Relaxed structures from a DFT study of one impact of a neutral 25 eV Ar atom on a rearranged form of amorphous Si3N4 with F and NH; incident along the normal, aimed at a point 0.1 Å from the highest Si atom, on a line that passes 0.69 Å from F 0.6 Å above the top and 0.10 Å from Si 0.8 Å below the top

They can include metastable forms, forms that only their symmetry keeps from distorting, and reference structures, such as a clean host or a free molecule. Many lattices were held, and may come from another functional. Learned potentials proposed many of the starting structures, and made any amorphous part.

A slab after an impact (10 F, 36 H, 82 N and 62 Si atoms), relaxed in r2SCAN with the first 54 atoms held:
190
Lattice="-10.1355 10.8538 0 -11.3213 -10.8538 0 0 0 22.8" pbc="T T F"
H -9.133 -6.306 2
H -8.54 4.547 2
H -11.556 -6.593 2.169
H -15.703 2.331 2.18
H -4.975 2.331 2.18
H -10.963 4.261 2.169
H -18.052 -3.519 2.398
H -7.324 -3.519 2.398
H -15.069 -2.802 2.417
H -4.34 -2.802 2.417
H -17.973 2.948 2.589
H -7.245 2.948 2.589
H -15.792 -0.397 2.727
H -5.063 -0.397 2.727
H -16.229 4.859 2.786
H -5.5 4.859 2.786
Si -10.314 -6.276 2.898
Si -9.721 4.578 2.898
H -9.366 -2.286 3.009
H -8.773 8.568 3.009
H -11.715 -9.051 3.179
H -11.122 1.802 3.179
N -7.587 -3.935 3.282
N -6.995 6.919 3.282
N -13.239 -4.598 3.483
H -19.083 -0.472 3.474
H -8.355 -0.472 3.474
Si -16.265 1.868 3.478
Si -5.536 1.868 3.478
N -17.746 2.662 3.536
N -7.018 2.662 3.536
N -12.646 6.255 3.483
H -10.863 -1.938 3.608
N -15.983 0.144 3.553
N -5.254 0.144 3.553
H -12.725 0.884 3.606
H -1.996 0.884 3.606
H -10.27 8.916 3.608
N -10.362 -4.662 3.706
Si -14.621 -3.364 3.714
Si -3.893 -3.364 3.714
N -9.769 6.191 3.706
N -13.318 0.096 3.828
N -2.59 0.096 3.828
Si -6.53 -5.104 3.882
Si -9.091 -3.468 3.867
Si -5.938 5.75 3.882
Si -8.498 7.385 3.867
N -11.715 -2.3 4.019
N -11.122 8.554 4.019
N -10.128 -7.307 4.276
N -9.535 3.546 4.276
N -18.792 -0.411 4.433
N -8.064 -0.411 4.433
Si -11.817 -3.998 4.271
Si -11.226 6.855 4.266
Si -11.46 -8.428 4.525
N -15.9 -4.217 4.544
N -5.167 -4.223 4.541
Si -10.865 2.412 4.525
Si -14.771 0.47 4.647
Si -4.046 0.469 4.647
N -12.945 -7.498 4.731
N -12.35 3.353 4.743
Si -8.426 -7.425 4.809
Si -13.323 -5.798 4.819
N -14.236 -2.118 4.797
N -3.522 -2.111 4.789
Si -12.758 -1.193 4.808
Si -2.047 -1.2 4.8
N -15.082 2.167 4.782
N -4.347 2.168 4.776
Si -7.835 3.418 4.801
Si -12.738 5.05 4.817
N -7.434 -6 5.112
N -6.848 4.852 5.109
N -10.875 -9.771 5.616
N -8.947 -3.01 5.566
Si -18.572 -1.616 5.634
Si -7.856 -1.607 5.64
Si -19.283 0.794 5.598
Si -8.565 0.793 5.597
N -10.283 1.096 5.606
Si -13.869 3.039 5.637
Si -3.132 3.037 5.628
N -8.341 7.827 5.575
N -12.235 -4.844 5.731
N -11.637 5.999 5.727
N -14.726 -6.114 5.841
N -14.131 4.745 5.851
N -18.401 2.224 6.043
N -7.677 2.225 6.031
N -17.029 -2.12 6.095
N -6.311 -2.122 6.096
Si -15.342 -1.833 6.084
Si -4.631 -1.833 6.085
Si -15.568 -4.633 6.218
Si -4.852 -4.624 6.224
N -15.024 -0.136 6.264
N -4.308 -0.133 6.26
N -12.435 -0.488 6.409
N -1.738 -0.503 6.412
Si -7.365 -5.753 6.844
N -18.911 -0.354 6.816
N -8.206 -0.35 6.813
Si -6.731 5.059 6.835
Si -0.227 0.042 6.962
Si -10.921 0.067 7.01
N -13.252 2.134 6.995
N -2.506 2.136 6.988
Si -9.346 -3.796 7.144
N -14.913 -3.196 7.11
N -4.149 -3.199 7.083
N -16.974 -4.562 7.248
Si -13.691 0.436 7.168
Si -2.988 0.452 7.172
Si -8.729 7.038 7.155
N -8.997 -5.499 7.279
N -6.252 -4.538 7.256
N -8.343 5.319 7.347
Si -11.965 -5.229 7.371
Si -11.427 5.675 7.373
N -16.776 3.736 7.589
N -6.049 3.696 7.59
N -11.399 -6.831 7.676
Si -17.241 -2.869 7.701
Si -6.569 -2.852 7.711
Si -17.752 2.388 7.678
Si -7.065 2.367 7.681
N -10.879 4.043 7.711
N -10.938 -3.927 7.829
N -10.337 6.928 7.809
N -10.528 -1.325 7.935
N -9.916 9.523 7.893
Si -12.474 -8.114 8.005
Si -11.916 2.669 8.032
N -8.253 -2.821 8.185
Si -17.999 -0.273 8.241
N -7.627 8.011 8.186
N -11.568 -9.601 8.309
N -13.403 -5.092 8.343
Si -7.334 -0.261 8.266
N -10.95 1.27 8.306
Si -9.259 4.202 8.346
N -16.962 1.06 8.38
N -6.267 1.059 8.389
H -5.463 3.909 8.392
N -12.827 5.788 8.366
H -16.347 4.01 8.473
N -9.105 -8.209 8.641
Si -14.162 -3.608 8.604
N -8.53 2.65 8.614
Si -13.592 7.275 8.598
Si -9.669 -6.485 8.659
N -16.777 -1.433 8.681
N -6.074 -1.427 8.672
Si -10.819 8.294 8.736
Si -11.412 -2.569 8.76
N -14.179 0.166 8.802
N -3.477 0.174 8.801
Si -10.008 -9.563 8.948
Si -8.66 9.187 9.033
N -13.045 -2.473 9.145
Si -9.272 -1.645 9.079
Si -5.145 -0.023 9.146
H -12.839 5.129 9.143
N -12.447 8.397 9.124
H -13.361 -5.703 9.158
Si -15.837 -0.018 9.155
Si -9.498 1.364 9.303
F -13.25 -7.881 9.405
H -13.377 -1.548 9.415
H -2.637 -1.521 9.381
N -19.296 -0.112 9.416
N -8.577 -0.112 9.447
F -12.682 3.004 9.407
H -13.662 0.645 9.541
H -2.998 0.708 9.529
F -8.361 -6.017 9.587
F -15.275 -3.775 9.747
F -4.561 -3.734 9.745
F -9.388 4.884 9.79
F -10.621 -6.164 9.948
N -10.349 -2.407 10.134
N -9.746 8.465 10.104
F -15.919 0.139 10.736
F -5.193 0.142 10.73
H -10.135 -3.168 10.769
F -9.977 1.789 10.756
H -9.547 7.711 10.753
